Relaxed point defects in Pb5Zr2Ti3O15 (Pmm2)

Each is one defect in a periodic cell, named by the atoms that it adds and removes. Nearby atoms may have rearranged, and its site needn't be the most stable one. Unless it was free, the lattice is the bulk crystal's, which may come from another functional.

One interstitial C atom (CO75Pb25Ti15Zr10, charge +2), loosely relaxed in r2SCAN:
126
Lattice="7.9721 0 -4.3555 3.986 0 8.711 3.986 -19.749 0" pbc="T T T"
O 11.951 -17.68 -2.94
O 9.971 -15.604 -2.867
O 9.946 -11.759 -2.851
O 7.984 -2.074 -2.885
O 7.957 -13.701 -2.788
O 7.986 -9.83 -2.752
O 9.968 -7.95 -2.83
O 7.978 -6.034 -2.787
O 5.989 -0.017 -2.769
Zr 9.965 -17.727 -2.467
Ti 9.849 -13.706 -2.439
Ti 9.942 -9.859 -2.398
Ti 5.975 -6.05 -2.408
Ti 9.958 -6.048 -2.396
Zr 5.986 -2.081 -2.439
O 9.903 -13.736 -0.672
O 6.062 -13.664 -0.6
O 9.96 -9.905 -0.63
O 6.037 -9.816 -0.617
O 5.968 -6.03 -0.642
O 10.001 -6.022 -0.632
O 6.083 -17.852 -0.489
O 9.963 -17.481 -0.496
O 6.093 -2.083 -0.464
O 9.894 -2.02 -0.461
O 2.025 -1.89 -0.477
Pb 3.709 -15.856 -0.205
Pb 8.111 -15.807 -0.119
Pb 11.907 -15.713 -0.117
Pb 8.008 -11.672 -0.09
Pb 11.996 -11.738 -0.098
Pb 3.803 -11.587 -0.145
Pb 7.983 -0.234 -0.067
Pb 3.776 -0.044 -0.06
Pb 3.977 -7.922 -0.011
Pb 7.952 -7.937 0.001
Pb 4.012 -4.177 0.01
Pb 7.936 -4.14 0.004
Ti 5.644 -13.733 1.281
O 5.92 -15.591 1.378
O 3.866 -13.672 1.411
O 5.926 -11.761 1.356
O 7.982 -17.639 1.504
O 11.942 -17.424 1.501
O 9.895 -15.537 1.524
O 12.044 -13.724 1.494
O 9.968 -11.817 1.482
O 3.961 -9.85 1.53
O 7.99 -9.887 1.545
O 11.969 -9.915 1.502
O 5.989 -7.956 1.525
O 9.982 -7.97 1.509
O 2.007 -4.154 1.51
O 5.966 -4.162 1.541
O 10.019 -4.159 1.548
O 3.987 -2.058 1.498
O 7.976 -2.139 1.512
O 5.982 -19.741 1.602
O 10.1 -19.745 1.602
O 3.989 -6.041 1.568
O 7.981 -6.037 1.602
O 9.835 -0.004 1.556
Zr 13.918 -17.703 1.81
Zr 9.978 -17.72 1.908
Zr 5.97 -17.637 1.886
O 7.867 -13.657 1.88
Ti 10.18 -13.698 1.937
Ti 5.967 -9.91 1.89
Ti 9.973 -9.877 1.906
Zr 1.997 -2.086 1.927
Zr 5.967 -2.06 1.918
Zr 9.972 -2.084 1.934
Ti 5.982 -6.059 1.973
Ti 9.961 -6.057 1.95
C 7.401 -13.698 3.121
O 6.101 -13.668 3.239
O 10.185 -13.683 3.701
O 13.9 -13.707 3.72
O 5.956 -9.94 3.657
O 10.018 -9.873 3.671
O 5.964 -6.037 3.738
O 9.991 -6.045 3.716
O 13.964 -17.573 3.815
O 9.995 -17.688 3.881
O 5.961 -17.578 3.863
O 6.014 -1.997 3.893
O 9.969 -2.043 3.897
Pb 8.092 -15.739 4.34
Pb 11.937 -15.687 4.298
Pb 11.928 -11.77 4.316
Pb 3.985 -7.96 4.304
Pb 7.982 -7.959 4.332
Pb 11.967 -7.958 4.324
Pb 3.966 -4.216 4.344
Pb 7.977 -4.158 4.34
Pb 11.935 -4.19 4.347
Pb 4.017 -0.052 4.344
Pb 7.936 -0.117 4.308
Pb 8.111 -11.664 4.378
O 11.978 -17.66 5.838
O 6.03 -11.8 5.804
O 5.973 -7.98 5.825
O 3.986 -1.964 5.847
O 7.982 -17.839 5.91
O 6.154 -15.55 5.86
O 9.965 -15.6 5.938
O 10.027 -11.754 5.899
O 9.981 -7.948 5.854
O 3.995 -6.065 5.898
O 7.972 -6.053 5.901
O 5.956 -4.159 5.896
O 9.976 -4.165 5.865
O 7.98 -2.105 5.859
O 6.07 -0.025 5.878
O 8.058 -13.63 6.044
O 7.998 -9.827 5.998
Ti 5.966 -9.873 6.248
Zr 9.99 -17.723 6.254
Ti 6.044 -13.703 6.331
Ti 9.95 -13.698 6.304
Ti 9.993 -9.832 6.336
Ti 5.976 -6.065 6.285
Zr 5.98 -2.095 6.259
O 5.949 -9.878 8.017
O 5.984 -6.067 8.049
Pb 4.005 -0.089 8.68

One interstitial C atom (CO75Pb25Ti15Zr10, charge +4), loosely relaxed in r2SCAN:
126
Lattice="7.9721 0 -4.3555 3.986 0 8.711 3.986 -19.749 0" pbc="T T T"
O 11.956 -17.624 -2.873
O 9.936 -15.57 -2.873
O 7.969 -2.124 -2.873
O 7.971 -13.712 -2.801
O 9.973 -11.783 -2.826
O 7.972 -9.882 -2.766
O 9.943 -7.977 -2.838
O 7.978 -6.026 -2.774
O 6.05 0 -2.805
Zr 9.949 -17.63 -2.548
Zr 5.962 -2.12 -2.549
Ti 9.964 -13.669 -2.404
Ti 9.955 -9.879 -2.392
Ti 5.975 -6.084 -2.419
Ti 9.958 -6.107 -2.388
O 6.011 -13.769 -0.675
O 5.978 -6.045 -0.652
O 9.961 -13.705 -0.639
O 5.984 -9.877 -0.623
O 9.959 -9.873 -0.628
O 9.932 -6.071 -0.616
O 9.896 -17.671 -0.548
O 5.911 -2.078 -0.548
O 9.899 -1.872 -0.474
O 6.064 -17.617 -0.425
O 2.077 -2.133 -0.424
Pb 8.227 0.001 -0.17
Pb 12.067 -15.35 -0.097
Pb 7.819 -15.349 -0.121
Pb 3.832 -4.399 -0.124
Pb 8.076 -4.398 -0.106
Pb 3.735 0.002 -0.068
Pb 3.976 -15.55 -0.014
Pb 3.972 -11.757 -0.012
Pb 7.966 -11.712 -0.02
Pb 11.946 -11.705 -0.002
Pb 3.979 -8.049 -0.03
Pb 7.956 -8.044 -0.013
Zr 9.959 -17.445 1.428
Zr 5.974 -2.303 1.427
O 11.955 -17.675 1.531
O 5.959 -11.775 1.523
O 9.971 -11.749 1.52
O 5.979 -8.004 1.514
O 9.971 -4.191 1.472
O 7.968 -2.071 1.531
O 1.88 0 1.494
O 6.058 0.001 1.516
O 7.989 -17.876 1.598
O 6.025 -15.562 1.576
O 9.93 -15.495 1.588
O 3.996 -13.723 1.59
O 11.96 -13.676 1.573
O 7.96 -13.636 1.571
O 3.981 -9.874 1.589
O 7.971 -9.883 1.61
O 11.964 -9.876 1.618
O 9.974 -7.98 1.55
O 3.97 -6.113 1.566
O 7.97 -6.075 1.561
O 5.943 -4.253 1.583
O 2.038 -4.188 1.573
O 4.003 -1.874 1.599
O 9.944 0 1.646
Zr 5.995 -17.631 1.896
Zr 13.952 -17.612 1.881
Zr 2.01 -2.12 1.896
Zr 9.965 -2.137 1.879
Ti 5.974 -13.648 1.977
Ti 9.943 -13.609 1.986
Ti 5.964 -9.887 1.985
Ti 9.961 -9.866 1.998
Ti 5.951 -6.141 1.974
Ti 9.955 -6.097 1.958
C 6.029 0.001 2.817
O 10.003 -18.61 3.413
O 6.017 -1.138 3.414
O 5.947 -13.679 3.747
O 13.955 -13.702 3.729
O 9.952 -13.637 3.749
O 5.961 -9.873 3.748
O 5.963 -6.117 3.739
O 9.959 -6.046 3.72
O 9.968 -9.882 3.761
O 5.912 -17.877 3.882
O 13.999 -17.707 3.862
O 10.013 -2.04 3.86
Pb 8.435 -0.002 4.207
Pb 11.984 -15.51 4.314
Pb 11.951 -11.75 4.347
Pb 11.944 -8.004 4.345
Pb 7.995 -4.239 4.311
Pb 11.95 -4.2 4.341
Pb 7.975 -15.514 4.355
Pb 7.968 -11.734 4.359
Pb 3.988 -8.012 4.354
Pb 7.96 -8.005 4.353
Pb 3.99 -4.237 4.351
Pb 3.694 -0.001 4.385
O 11.916 -17.688 5.701
O 8.011 -17.619 5.748
O 4.025 -2.131 5.748
O 7.929 -2.059 5.7
O 5.987 -15.558 5.832
O 9.98 -15.615 5.786
O 9.931 -4.179 5.833
O 5.992 -4.136 5.786
O 7.976 -13.716 5.912
O 5.996 -11.768 5.913
O 9.96 -11.789 5.903
O 5.977 -7.963 5.911
O 9.976 -7.972 5.879
O 3.988 -6.035 5.909
O 7.967 -6.041 5.905
O 7.975 -9.865 5.965
O 5.911 0 6.22
Ti 9.955 -13.7 6.251
Ti 5.975 -13.649 6.323
Ti 9.963 -9.883 6.324
Ti 5.968 -6.05 6.253
Zr 9.976 -17.717 6.351
Ti 5.978 -9.866 6.351
Zr 5.99 -2.031 6.351
O 6.01 -5.979 8.037
O 5.991 -9.876 8.114
Pb 4.023 -0.001 8.688

One interstitial C atom (CO75Pb25Ti15Zr10), loosely relaxed in r2SCAN:
126
Lattice="7.9721 0 -4.3555 3.986 0 8.711 3.986 -19.749 0" pbc="T T T"
O 11.936 -17.616 -2.924
O 9.941 -15.59 -2.869
O 9.981 -11.769 -2.85
O 9.996 -7.968 -2.872
O 7.988 -13.665 -2.825
O 7.989 -9.861 -2.802
O 8.004 -6.075 -2.78
O 5.999 -4.202 -2.797
O 7.997 -2.165 -2.829
O 6.007 -0.013 -2.791
Ti 9.971 -13.689 -2.456
Zr 5.981 -2.094 -2.512
Zr 9.97 -17.667 -2.443
Ti 9.972 -9.871 -2.423
Ti 6.007 -6.065 -2.398
Ti 9.97 -6.061 -2.403
O 6.011 -13.664 -0.681
O 9.996 -13.71 -0.684
O 5.993 -9.882 -0.667
O 9.991 -9.868 -0.662
O 5.935 -17.607 -0.556
O 6.048 -6.074 -0.632
O 9.964 -6.086 -0.639
O 9.994 -17.701 -0.486
O 2.023 -2.344 -0.531
O 6.082 -1.959 -0.51
O 9.994 -1.779 -0.531
Pb 7.836 -0.238 -0.176
Pb 4.002 -15.571 -0.062
Pb 3.882 -4.142 -0.058
Pb 4.084 -0.083 -0.112
Pb 7.97 -15.568 -0.042
Pb 11.88 -15.479 -0.01
Pb 3.993 -11.761 -0.042
Pb 7.964 -11.772 -0.035
Pb 11.962 -11.76 -0.027
Pb 3.993 -7.975 -0.024
Pb 7.975 -7.988 -0.038
Pb 7.954 -4.251 -0.04
O 2.101 -0.078 1.202
O 5.986 -15.548 1.374
O 4.031 -2.107 1.419
O 7.989 -17.613 1.457
O 11.987 -17.638 1.462
O 9.983 -15.566 1.545
O 3.988 -13.696 1.526
O 7.989 -13.687 1.546
O 5.989 -11.784 1.493
O 9.971 -11.775 1.491
O 5.993 -7.981 1.489
O 9.982 -7.98 1.502
O 7.988 -6.088 1.523
O 6.071 -4.161 1.53
O 9.932 -4.18 1.479
O 8.011 -1.958 1.496
O 5.953 -0.011 1.533
Zr 5.973 -17.756 1.617
O 11.959 -13.656 1.578
O 4.001 -9.873 1.551
O 7.982 -9.885 1.561
O 11.968 -9.88 1.558
O 4.016 -6.065 1.564
O 2.051 -4.171 1.573
Zr 9.984 -17.69 1.848
Zr 13.959 -17.704 1.84
Zr 2.007 -2.014 1.81
Ti 5.968 -13.713 1.906
Ti 5.983 -9.879 1.931
Ti 9.963 -9.872 1.935
Ti 5.969 -6.068 1.92
Ti 9.968 -6.069 1.928
Zr 6 -2.102 1.921
O 10.338 -0.083 1.943
Ti 9.951 -13.669 1.956
Zr 9.978 -2.117 1.96
O 5.945 -17.107 3.703
O 5.974 -13.757 3.677
O 9.961 -13.669 3.72
O 13.952 -13.634 3.75
O 5.986 -9.873 3.694
O 9.971 -9.866 3.697
O 5.995 -6.079 3.685
O 9.96 -6.061 3.691
C 5.928 -18.392 3.83
O 10.13 -17.779 3.837
O 13.933 -17.842 3.843
O 10.06 -2.181 3.92
O 5.959 -2.068 3.875
Pb 15.662 -19.709 4.13
Pb 11.863 -19.533 4.257
Pb 11.953 -15.584 4.315
Pb 7.995 -15.455 4.33
Pb 11.978 -11.755 4.312
Pb 7.958 -11.746 4.333
Pb 3.991 -7.984 4.325
Pb 7.985 -7.967 4.32
Pb 11.963 -7.962 4.331
Pb 4.02 -4.208 4.325
Pb 7.991 -4.202 4.343
Pb 12.004 -4.117 4.325
Pb 3.862 -0.228 4.322
O 7.963 -17.513 5.72
O 11.956 -17.69 5.831
O 10.015 -15.562 5.832
O 5.992 -11.769 5.84
O 9.98 -11.762 5.836
O 9.985 -7.971 5.845
O 5.995 -4.214 5.796
O 3.991 -2.243 5.796
O 7.986 -13.67 5.919
O 7.983 -9.867 5.909
O 5.984 -7.97 5.863
O 3.993 -6.057 5.906
O 7.993 -6.075 5.92
O 7.979 -2.21 5.866
O 5.981 -15.542 6
O 5.961 -0.02 5.989
Zr 9.921 -17.679 6.189
Zr 5.995 -2.089 6.219
Ti 5.972 -13.689 6.34
Ti 9.993 -13.667 6.269
Ti 5.98 -9.876 6.289
Ti 9.973 -9.871 6.281
Ti 5.993 -6.067 6.289
O 5.994 -9.882 8.052
O 6.016 -6.003 8.059

One interstitial C atom (CO75Pb25Ti15Zr10, charge -2), loosely relaxed in r2SCAN:
126
Lattice="7.9721 0 -4.3555 3.986 0 8.711 3.986 -19.749 0" pbc="T T T"
O 9.93 -15.567 -2.885
O 9.977 -11.76 -2.882
O 9.991 -7.967 -2.876
O 11.946 -17.456 -2.846
O 7.988 -13.646 -2.846
O 7.988 -9.869 -2.818
O 7.963 -6.085 -2.829
O 7.963 -2.307 -2.824
O 10.129 -19.747 -2.716
Ti 9.964 -13.676 -2.452
Zr 9.974 -17.657 -2.417
Ti 9.973 -9.872 -2.443
Ti 5.979 -6.071 -2.444
Ti 9.976 -6.051 -2.439
Zr 5.992 -2.086 -2.419
O 9.989 -13.68 -0.688
O 5.989 -13.64 -0.688
O 5.988 -9.889 -0.684
O 9.986 -9.88 -0.684
O 6.005 -6.064 -0.68
O 9.98 -6.013 -0.672
O 10.074 -2.206 -0.464
O 6.131 -17.752 -0.438
O 9.91 -17.615 -0.443
O 5.928 -2.126 -0.443
O 2.146 -1.999 -0.433
Pb 7.828 -19.745 -0.224
Pb 3.999 -11.781 -0.06
Pb 11.973 -11.778 -0.058
Pb 7.987 -7.967 -0.056
Pb 3.981 -15.589 -0.008
Pb 7.98 -15.561 -0.034
Pb 11.989 -15.595 -0.018
Pb 7.992 -11.79 -0.048
Pb 3.997 -7.964 -0.045
Pb 3.995 -4.187 -0.033
Pb 8.006 -4.148 -0.018
Pb 7.91 -0.001 -0.01
O 5.92 -15.515 1.417
O 10.019 -7.98 1.448
O 1.941 -4.234 1.419
O 9.962 0.001 1.429
O 11.949 -17.726 1.48
O 10.169 -15.536 1.545
O 3.975 -13.661 1.52
O 12.004 -13.596 1.525
O 6.006 -11.78 1.476
O 9.981 -11.772 1.464
O 4.005 -9.873 1.529
O 7.994 -9.869 1.518
O 11.988 -9.888 1.516
O 5.996 -7.979 1.462
O 8.023 -6.153 1.522
O 6.19 -4.21 1.543
O 7.968 -2.017 1.48
O 9.816 -19.747 1.602
O 8.012 -13.708 1.554
O 4.028 -6.039 1.555
O 9.899 -4.159 1.579
O 8.016 -17.067 1.712
O 4.034 -2.681 1.715
C 6.824 -19.747 1.86
Zr 6.021 -17.666 1.879
Zr 9.928 -17.671 1.889
Zr 13.959 -17.692 1.884
Ti 5.986 -13.696 1.913
Ti 10.008 -13.692 1.94
Ti 5.993 -9.872 1.903
Ti 9.985 -9.874 1.895
Ti 6.024 -6.055 1.933
Ti 9.99 -6.059 1.919
Zr 2.038 -2.081 1.877
Zr 5.945 -2.074 1.885
Zr 9.977 -2.055 1.891
O 1.353 0 1.914
O 5.992 -13.734 3.68
O 10.022 -13.679 3.706
O 13.962 -13.64 3.687
O 6.007 -9.87 3.661
O 9.989 -9.87 3.654
O 6.038 -6.068 3.699
O 9.983 -6.107 3.682
O 14.005 -17.886 3.859
O 9.947 -17.712 3.88
O 6.073 -17.53 3.89
O 5.957 -2.034 3.878
O 10.024 -1.865 3.865
Pb 3.868 -0.009 4.036
Pb 15.697 -19.729 4.268
Pb 7.932 -15.735 4.266
Pb 11.925 -15.58 4.34
Pb 7.985 -11.797 4.304
Pb 11.962 -11.781 4.296
Pb 7.986 -7.963 4.289
Pb 11.969 -7.963 4.297
Pb 4.006 -7.945 4.304
Pb 7.944 -4.167 4.342
Pb 3.956 -4.005 4.264
Pb 7.895 -0.001 4.336
Pb 11.953 -4.158 4.355
O 11.989 -17.645 5.773
O 6.031 -11.769 5.807
O 9.972 -11.771 5.81
O 5.988 -7.975 5.808
O 9.978 -7.983 5.834
O 9.926 -4.181 5.829
O 8.004 -2.102 5.773
O 5.91 -15.586 5.934
O 10.067 -15.586 5.9
O 7.987 -13.692 5.908
O 7.994 -9.871 5.875
O 4.006 -6.057 5.907
O 7.99 -6.101 5.866
O 6.083 -4.161 5.899
O 7.998 -17.515 5.97
O 4.016 -2.233 5.975
O 6.155 0 6.04
Zr 9.984 -17.695 6.27
Ti 5.996 -13.685 6.281
Ti 9.946 -13.696 6.263
Ti 5.999 -9.872 6.251
Ti 9.974 -9.877 6.265
Ti 5.967 -6.052 6.264
Zr 6.002 -2.053 6.277
O 6.008 -9.861 8.013
O 5.993 -6.109 8.024

One interstitial C atom (CO75Pb25Ti15Zr10, charge -1, atomic moments summing to 0.7 μB), loosely relaxed in r2SCAN:
126
Lattice="7.9721 0 -4.3555 3.986 0 8.711 3.986 -19.749 0" pbc="T T T"
O 11.947 -17.48 -2.863
O 9.929 -15.569 -2.889
O 9.97 -11.762 -2.876
O 9.988 -7.967 -2.866
O 7.981 -13.66 -2.843
O 7.985 -9.868 -2.809
O 7.959 -6.079 -2.833
O 7.964 -2.279 -2.848
O 10.092 -19.747 -2.7
Zr 9.977 -17.652 -2.433
Ti 9.962 -13.671 -2.448
Ti 9.969 -9.873 -2.437
Ti 5.976 -6.077 -2.44
Ti 9.977 -6.058 -2.442
Zr 5.995 -2.091 -2.435
O 9.988 -13.682 -0.684
O 5.982 -13.64 -0.683
O 5.986 -9.886 -0.679
O 9.984 -9.883 -0.676
O 6.005 -6.064 -0.677
O 9.98 -5.994 -0.676
O 9.866 -17.682 -0.458
O 10.048 -2.259 -0.481
O 5.883 -2.061 -0.458
O 6.167 -17.782 -0.427
O 2.183 -1.966 -0.423
Pb 7.905 -19.742 -0.213
Pb 3.996 -11.767 -0.055
Pb 11.971 -11.772 -0.055
Pb 7.984 -7.975 -0.052
Pb 3.963 -15.562 -0.013
Pb 7.988 -15.555 -0.035
Pb 12.006 -15.572 -0.026
Pb 7.993 -11.782 -0.045
Pb 3.999 -7.973 -0.043
Pb 4.004 -4.195 -0.038
Pb 8.023 -4.177 -0.025
Pb 7.865 0 -0.003
O 5.91 -15.512 1.404
O 1.931 -4.237 1.404
O 10.006 0 1.387
O 11.944 -17.75 1.472
O 10.175 -15.544 1.535
O 3.971 -13.665 1.52
O 12.014 -13.614 1.524
O 6.004 -11.78 1.486
O 9.986 -11.778 1.472
O 4.003 -9.871 1.539
O 7.994 -9.871 1.525
O 11.987 -9.885 1.521
O 6.001 -7.974 1.471
O 10.018 -7.979 1.455
O 8.032 -6.135 1.521
O 6.192 -4.202 1.533
O 7.962 -1.996 1.472
O 8.011 -13.714 1.554
O 4.028 -6.034 1.555
O 9.927 -4.153 1.587
O 5.829 0.002 1.564
O 8.017 -17.049 1.721
O 4.034 -2.7 1.72
Zr 9.921 -17.664 1.89
Zr 13.95 -17.694 1.853
Zr 6.017 -17.624 1.88
Ti 5.987 -13.689 1.911
Ti 10.007 -13.698 1.936
Ti 5.992 -9.869 1.908
Ti 9.984 -9.876 1.9
Ti 9.992 -6.067 1.926
Ti 6.021 -6.049 1.93
Zr 2.033 -2.125 1.879
Zr 5.936 -2.082 1.884
Zr 9.967 -2.054 1.861
C 2.831 0.001 1.902
O 1.448 0 1.966
O 5.992 -13.753 3.678
O 10.028 -13.695 3.702
O 13.962 -13.645 3.695
O 6.006 -9.868 3.667
O 9.99 -9.87 3.661
O 6.043 -6.051 3.697
O 9.983 -6.102 3.69
O 14.008 -17.929 3.834
O 10.026 -1.823 3.84
O 9.949 -17.762 3.875
O 6.048 -17.481 3.874
O 5.954 -1.982 3.871
Pb 15.649 -19.736 4.233
Pb 4.005 -0.015 4.194
Pb 11.866 -19.744 4.305
Pb 7.936 -15.721 4.269
Pb 11.914 -15.562 4.339
Pb 7.984 -11.789 4.304
Pb 11.959 -11.773 4.299
Pb 4.006 -7.952 4.306
Pb 7.982 -7.972 4.293
Pb 11.967 -7.976 4.301
Pb 7.934 -4.185 4.343
Pb 11.934 -4.181 4.348
Pb 3.957 -4.019 4.27
O 11.986 -17.668 5.779
O 6.03 -11.77 5.813
O 9.971 -11.773 5.814
O 5.989 -7.972 5.811
O 9.971 -7.982 5.839
O 9.927 -4.179 5.825
O 8 -2.079 5.777
O 8.004 -17.623 5.917
O 5.938 -15.592 5.942
O 10.043 -15.597 5.908
O 7.987 -13.69 5.909
O 7.992 -9.872 5.879
O 4.006 -6.059 5.909
O 7.984 -6.085 5.87
O 6.058 -4.149 5.908
O 4.021 -2.118 5.917
O 6.114 0.001 6.007
Zr 9.996 -17.687 6.294
Ti 5.998 -13.678 6.288
Ti 9.94 -13.69 6.268
Ti 5.998 -9.871 6.256
Ti 9.971 -9.877 6.269
Ti 5.962 -6.057 6.268
Zr 6.013 -2.06 6.301
O 6.007 -9.86 8.018
O 5.989 -6.109 8.028

One interstitial C atom (CO75Pb25Ti15Zr10, charge +1, atomic moments summing to 0.6 μB), loosely relaxed in r2SCAN:
126
Lattice="7.9721 0 -4.3555 3.986 0 8.711 3.986 -19.749 0" pbc="T T T"
O 9.988 -7.965 -2.862
O 11.963 -17.603 -2.814
O 9.937 -15.58 -2.832
O 7.989 -13.665 -2.811
O 9.977 -11.768 -2.846
O 7.985 -9.862 -2.796
O 7.991 -6.068 -2.781
O 7.989 -2.107 -2.843
O 6.009 -0.024 -2.797
Zr 5.976 -2.121 -2.504
Zr 9.972 -17.681 -2.443
Ti 9.972 -13.675 -2.432
Ti 9.971 -9.873 -2.417
Ti 6.002 -6.075 -2.405
Ti 9.96 -6.069 -2.398
O 10 -13.696 -0.66
O 5.998 -13.637 -0.681
O 5.989 -9.881 -0.66
O 9.989 -9.865 -0.656
O 5.918 -17.618 -0.626
O 6.036 -6.066 -0.64
O 9.955 -6.071 -0.632
O 9.976 -17.775 -0.472
O 2.01 -2.287 -0.506
O 6.027 -1.943 -0.508
O 10.018 -1.832 -0.507
Pb 3.944 -15.531 -0.052
Pb 8.034 -15.536 -0.055
Pb 7.787 -0.19 -0.142
Pb 4.13 -0.147 -0.129
Pb 11.91 -15.47 -0.012
Pb 4 -11.757 -0.039
Pb 7.969 -11.762 -0.031
Pb 11.972 -11.751 -0.03
Pb 3.991 -7.987 -0.021
Pb 7.974 -8.001 -0.031
Pb 7.962 -4.269 -0.037
Pb 3.898 -4.18 -0.036
O 5.99 -15.539 1.314
O 2.101 -0.056 1.304
Zr 5.986 -17.75 1.382
O 4.019 -2.126 1.432
O 12.027 -17.743 1.453
O 7.999 -17.567 1.482
O 10.022 -15.573 1.541
O 3.983 -13.691 1.531
O 8.006 -13.697 1.54
O 5.994 -11.783 1.497
O 9.977 -11.77 1.499
O 5.987 -7.979 1.496
O 9.987 -7.974 1.508
O 7.987 -6.083 1.532
O 6.059 -4.172 1.528
O 9.932 -4.171 1.489
O 7.99 -1.958 1.492
O 5.923 -0.028 1.525
O 11.97 -13.651 1.566
O 3.999 -9.871 1.558
O 7.983 -9.876 1.569
O 11.971 -9.878 1.563
O 4.005 -6.053 1.572
O 2.019 -4.171 1.566
Zr 9.996 -17.691 1.848
Ti 5.978 -13.722 1.884
Ti 5.982 -9.884 1.937
Ti 9.967 -9.873 1.942
Ti 5.969 -6.078 1.929
Ti 9.966 -6.07 1.935
Zr 5.992 -2.123 1.919
Zr 9.966 -2.093 1.911
Zr 2.007 -2.036 1.851
O 10.289 -0.036 1.87
Zr 13.972 -17.7 2.006
Ti 9.972 -13.663 1.954
O 5.966 -17.06 3.552
O 5.976 -13.78 3.658
O 9.971 -13.663 3.717
O 13.959 -13.674 3.734
O 5.984 -9.876 3.701
O 9.977 -9.866 3.704
O 6.004 -6.074 3.695
O 9.954 -6.056 3.698
C 5.972 -18.252 3.845
O 10.083 -17.799 3.833
O 14.017 -17.75 3.945
O 10.082 -2.101 3.889
O 5.951 -2.017 3.874
Pb 11.684 -0.116 4.173
Pb 11.831 -19.68 4.319
Pb 11.968 -15.574 4.345
Pb 8.002 -15.443 4.301
Pb 11.97 -11.753 4.317
Pb 7.959 -11.744 4.328
Pb 3.99 -7.995 4.332
Pb 7.98 -7.985 4.321
Pb 11.961 -7.979 4.33
Pb 3.995 -4.215 4.333
Pb 7.983 -4.241 4.331
Pb 12.01 -4.145 4.321
Pb 3.951 -0.254 4.302
O 7.927 -17.529 5.695
O 11.952 -17.694 5.818
O 10.006 -15.56 5.82
O 5.994 -11.779 5.849
O 9.973 -11.763 5.833
O 6.012 -4.2 5.803
O 3.996 -2.214 5.81
O 7.977 -2.113 5.821
O 5.951 -15.576 5.943
O 7.977 -13.683 5.912
O 7.98 -9.87 5.915
O 5.983 -7.971 5.871
O 9.979 -7.971 5.852
O 7.988 -6.072 5.908
O 3.995 -6.044 5.912
O 9.969 -4.191 5.895
O 5.957 -0.029 5.945
Zr 9.911 -17.671 6.092
Zr 5.993 -2.115 6.247
Ti 5.977 -13.697 6.325
Ti 9.988 -13.663 6.274
Ti 5.982 -9.881 6.298
Ti 9.97 -9.873 6.287
Ti 5.989 -6.072 6.287
O 5.992 -9.876 8.059
O 6.008 -6.002 8.057
